Relaxed point defects in Ra3Ge2Si2Se (Pnma)

Each is one defect in a periodic cell, named by the atoms that it adds and removes. Nearby atoms may have rearranged, and its site needn't be the most stable one. Unless it was free, the lattice is the bulk crystal's, which may come from another functional.

One Se vacancy (Ge16Ra24Se7Si16), relaxed in r2SCAN+rVV10:
63
Lattice="0 -9.3728 -9.0301 0 18.7455 0 12.7432 9.3728 18.0602" pbc="T T T"
Si 0.593 -3.554 -6.376
Si 0.593 -1.155 -6.366
Si 0.593 5.842 -6.366
Si 0.593 8.24 -6.376
Ra 0.096 2.343 -5.856
Ra 0.105 11.716 -5.861
Ge 1.622 11.716 -2.652
Ge 1.631 2.343 -2.628
Se 3.072 -2.35 -2.343
Se 3.072 7.036 -2.343
Ge 0.06 2.343 -0.587
Ge 0.025 11.716 -0.616
Ra 2.599 0.039 -0.092
Ra 2.599 4.647 -0.092
Ra 2.579 9.411 -0.099
Ra 2.579 14.021 -0.099
Ra 6.479 11.716 1.333
Ra 6.436 2.343 1.355
Si 6.946 -1.143 1.856
Si 6.946 5.829 1.856
Ge 4.754 7.03 1.873
Si 6.95 8.227 1.854
Si 6.95 15.205 1.854
Ge 4.754 16.402 1.873
Se 3.299 11.716 2.173
Ge 6.335 7.03 3.902
Ge 6.335 16.402 3.902
Ra 3.782 4.712 4.393
Ra 3.789 9.34 4.419
Ra 3.789 14.092 4.419
Ra 3.782 18.72 4.393
Ra 8.94 0.032 4.616
Ra 8.94 4.654 4.616
Ra 8.952 9.409 4.613
Ra 8.952 14.023 4.613
Ge 6.371 2.343 5.099
Ge 6.394 11.716 5.135
Se 9.441 7.034 6.86
Se 9.441 16.398 6.86
Ge 7.981 2.343 7.138
Si 5.784 3.54 7.156
Si 5.786 10.518 7.182
Ge 7.979 11.716 7.173
Si 5.786 12.914 7.182
Si 5.784 19.892 7.156
Ra 6.265 7.022 7.678
Ra 6.265 16.41 7.678
Ra 10.166 4.719 9.126
Ra 10.156 9.345 9.131
Ra 10.156 14.087 9.131
Ra 10.166 18.713 9.126
Ge 12.724 7.026 9.642
Ge 12.724 16.406 9.642
Se 9.654 11.716 11.384
Se 9.681 21.089 11.371
Ge 11.139 7.021 11.672
Ge 11.139 16.411 11.672
Ra 12.638 7.031 14.897
Ra 12.638 16.401 14.897
Si 12.182 10.518 15.424
Si 12.182 12.914 15.424
Si 12.168 19.89 15.396
Si 12.168 22.287 15.396
